Relaxed structures: P41212 TeO2(110) on I-42d CuInS2(101)

2 cells of TeO2(110) on 3 of CuInS2(101), with [1-10] along [11-1]; the film is strained by +0.4% and −0.9% in the plane and +0.1% along its normal. The learned potential PET-MAD placed the film on the substrate, for up to three pairs of terminations. DFT then relaxed up to 6 Å on each side of the interface, with the rest of the substrate held and the rest of the film rigid, and the same atoms of each slab alone.

The interface (Cu30In30O96S60Te48), relaxed in r2SCAN+rVV10:
264
Lattice="-2.7485 6.1944 0 -13.7427 -6.1944 0 0 0 60.48" pbc="T T F"
S -12.39 -0.529 6.873
S -6.893 -0.529 6.873
S -1.396 -0.528 6.873
S -14.881 -2.906 8.074
S -9.383 -2.906 8.074
S -6.635 3.288 8.074
In -13.353 1.217 8.158
In -7.856 1.217 8.158
In -2.358 1.217 8.158
In -10.977 -1.175 8.739
In -5.48 -1.175 8.739
In -2.731 5.019 8.739
S -12.477 -5.368 9.656
S -9.729 0.827 9.656
S -4.232 0.827 9.656
Cu -13.845 -3.522 10.014
Cu -8.348 -3.522 10.014
Cu -5.6 2.672 10.014
S -12.506 -1.733 10.658
S -7.009 -1.733 10.658
S -4.26 4.461 10.658
Cu -13.725 0.115 11.26
Cu -8.227 0.115 11.26
Cu -2.73 0.115 11.26
S -9.634 -4.272 11.769
S -6.885 1.922 11.769
S -1.388 1.922 11.769
In -10.994 -2.343 12.517
In -5.497 -2.343 12.517
In -2.749 3.852 12.517
S -14.957 -0.489 13.133
S -9.46 -0.489 13.133
S -3.963 -0.489 13.133
In -13.743 -4.83 13.749
In -10.994 1.364 13.749
In -5.497 1.364 13.749
S -12.368 -2.906 14.508
S -6.871 -2.906 14.508
S -4.123 3.289 14.508
Cu -13.743 -1.123 14.981
Cu -8.246 -1.123 14.981
Cu -2.748 -1.123 14.981
S -12.528 0.73 15.596
S -7.031 0.73 15.596
S -1.534 0.73 15.596
Cu -10.994 -3.611 16.212
Cu -8.246 2.584 16.212
Cu -2.749 2.584 16.212
S -15.117 -1.828 16.685
S -9.62 -1.828 16.685
S -4.123 -1.828 16.685
In -13.743 -6.098 17.444
In -10.994 0.097 17.444
In -5.497 0.096 17.444
S -12.209 -4.244 18.06
S -9.46 1.95 18.06
S -3.963 1.95 18.06
In -13.743 -2.391 18.675
In -8.246 -2.391 18.675
In -5.497 3.803 18.675
S -12.368 -0.467 19.434
S -6.871 -0.467 19.434
S -1.374 -0.467 19.434
Cu -10.994 -4.878 19.907
Cu -8.246 1.316 19.907
Cu -2.749 1.316 19.907
S -9.78 -3.025 20.523
S -7.031 3.17 20.523
S -1.534 3.17 20.523
Cu -10.994 -1.171 21.138
Cu -5.497 -1.171 21.138
Cu -2.749 5.023 21.138
S -15.117 0.611 21.611
S -9.62 0.611 21.611
S -4.123 0.611 21.611
In -13.743 -3.659 22.37
In -8.246 -3.659 22.37
In -5.497 2.536 22.37
S -12.209 -1.805 22.986
S -6.712 -1.805 22.986
S -3.963 4.389 22.986
In -13.743 0.048 23.602
In -8.246 0.048 23.602
In -2.749 0.048 23.602
S -9.62 -4.222 24.36
S -6.871 1.973 24.36
S -1.374 1.973 24.36
Cu -10.994 -2.439 24.833
Cu -5.497 -2.439 24.833
Cu -2.749 3.755 24.833
S -15.277 -0.586 25.449
S -9.78 -0.586 25.449
S -4.282 -0.586 25.449
Cu -13.726 -4.913 26.048
Cu -5.495 1.263 26.04
Cu -11.002 1.268 26.088
S -9.61 3.043 26.549
S -4.148 3.06 26.493
S -12.335 -3.161 26.557
In -13.734 -1.248 27.277
In -8.238 -1.237 27.306
In -2.764 -1.237 27.282
S -1.313 0.708 27.838
S -12.222 0.614 27.948
S -6.73 0.658 27.86
In -11.024 -3.725 28.623
In -8.293 2.478 28.602
In -2.94 2.458 28.574
S -15.349 -1.657 29.18
S -9.597 -1.805 29.338
S -4.146 -1.739 29.272
Cu -5.122 0.289 29.348
Cu -13.563 -5.807 29.426
Cu -10.597 0.287 29.429
Cu -13.885 -2.894 30.092
Cu -8.422 -3.291 30.439
S -12.418 -4.323 30.581
S -9.357 1.69 30.608
S -4.146 1.847 30.578
Cu -5.198 3.744 30.587
O -12.127 1.845 31.892
O -4.893 5.158 31.908
Te -13.934 -0.77 32.914
Te -3.529 -0.371 32.89
Te -7.021 2.289 32.861
Te -10.621 -3.543 32.95
O -4.632 -1.978 33.007
O -11.585 -5.145 33.484
O -15.252 -1.552 33.94
O -12.424 -1.082 33.931
O -8.376 1.744 33.998
O -5.532 2.118 33.96
O -9.749 -3.701 34.64
O -2.892 -0.689 34.661
O -7.56 -1.764 34.833
O -0.712 1.264 34.821
O -10.17 -1.097 35.507
O -3.296 1.938 35.519
Te -8.713 -2.632 35.94
O -10.386 1.764 35.885
O -3.51 4.796 35.864
Te -1.846 0.405 35.953
Te -15.462 -1.901 36.069
Te -11.879 -0.577 36.08
Te -8.592 1.248 36.061
Te -5.004 2.507 36.064
Te -12.322 -4.336 36.23
Te -5.447 -1.234 36.214
O -14.679 -0.213 36.398
O -5.847 0.852 36.442
O -12.695 -2.238 36.48
O -7.793 2.907 36.477
O -13.754 -4.526 37.446
O -10.86 -4.182 37.431
O -6.875 -1.419 37.441
O -3.99 -1.04 37.425
O -11.283 -0.639 38.058
O -4.406 2.446 38.071
O -8.994 1.167 38.156
O -2.12 4.268 38.15
O -8.936 -1.434 39.116
O -2.065 1.663 39.116
O -11.428 1.965 39.113
O -4.557 5.062 39.113
Te -10.181 0.263 39.319
Te -3.31 3.36 39.319
Te -14.006 -5.038 39.464
Te -10.478 -3.721 39.462
Te -7.134 -1.941 39.464
Te -3.606 -0.624 39.462
Te -13.618 -1.282 39.636
Te -6.747 1.815 39.636
O -13.254 -3.362 39.904
O -6.383 -0.264 39.904
O -13.986 0.797 39.891
O -7.115 3.894 39.891
O -15.105 -1.401 40.807
O -12.131 -1.144 40.805
O -8.233 1.696 40.807
O -5.26 1.953 40.805
O -9.958 -3.734 41.512
O -7.651 -1.936 41.512
O -3.087 -0.637 41.512
O -0.78 1.161 41.512
O -10.054 -1.133 42.494
O -10.31 1.663 42.498
O -3.182 1.965 42.494
O -3.439 4.76 42.498
Te -8.807 -2.835 42.701
Te -1.936 0.263 42.701
Te -15.38 -1.941 42.845
Te -11.852 -0.624 42.844
Te -8.508 1.157 42.845
Te -4.981 2.473 42.844
Te -12.244 -4.379 43.017
Te -5.373 -1.282 43.017
O -12.612 -2.3 43.273
O -14.628 -0.264 43.285
O -5.741 0.797 43.273
O -7.757 2.833 43.285
O -13.731 -4.498 44.188
O -10.757 -4.241 44.187
O -6.859 -1.401 44.188
O -3.885 -1.144 44.187
O -11.332 -0.637 44.893
O -9.025 1.161 44.894
O -4.461 2.46 44.893
O -2.154 4.258 44.894
O -8.936 -1.434 45.88
O -2.065 1.663 45.88
O -11.428 1.965 45.876
O -4.557 5.062 45.876
Te -10.181 0.263 46.083
Te -3.31 3.36 46.083
Te -14.006 -5.038 46.227
Te -10.478 -3.721 46.225
Te -7.134 -1.941 46.227
Te -3.606 -0.624 46.225
Te -13.618 -1.282 46.399
Te -6.747 1.815 46.399
O -13.254 -3.362 46.667
O -6.383 -0.264 46.667
O -13.986 0.797 46.654
O -7.115 3.894 46.654
O -15.063 -1.455 47.617
O -12.136 -1.049 47.562
O -8.192 1.642 47.617
O -5.264 2.048 47.562
O -9.977 -3.792 48.265
O -7.682 -2.003 48.262
O -3.106 -0.695 48.265
O -0.811 1.094 48.262
O -10.322 1.565 49.218
O -3.451 4.662 49.218
O -10.051 -1.221 49.287
O -3.18 1.877 49.287
Te -8.812 -2.926 49.495
Te -1.941 0.171 49.495
Te -15.383 -1.99 49.629
Te -8.512 1.107 49.629
Te -12.061 -4.431 49.742
Te -5.19 -1.333 49.742
Te -11.847 -0.732 49.664
Te -4.976 2.365 49.664
O -12.654 -2.417 49.868
O -5.782 0.68 49.868
O -14.637 -0.35 50.16
O -7.766 2.747 50.16
O -10.649 -4.189 50.882
O -3.778 -1.091 50.882
O -13.593 -4.527 51.015
O -6.722 -1.43 51.015
O -9.19 1.022 51.708
O -2.319 4.119 51.708
O -11.365 -0.876 51.752
O -4.493 2.222 51.752
O -8.833 -1.808 52.622
O -1.962 1.289 52.622
Te -9.985 -0.238 52.821
Te -3.114 2.859 52.821
Te -13.74 -4.804 52.917
Te -6.869 -1.706 52.917
O -13.709 -3.152 53.633
O -6.837 -0.055 53.633
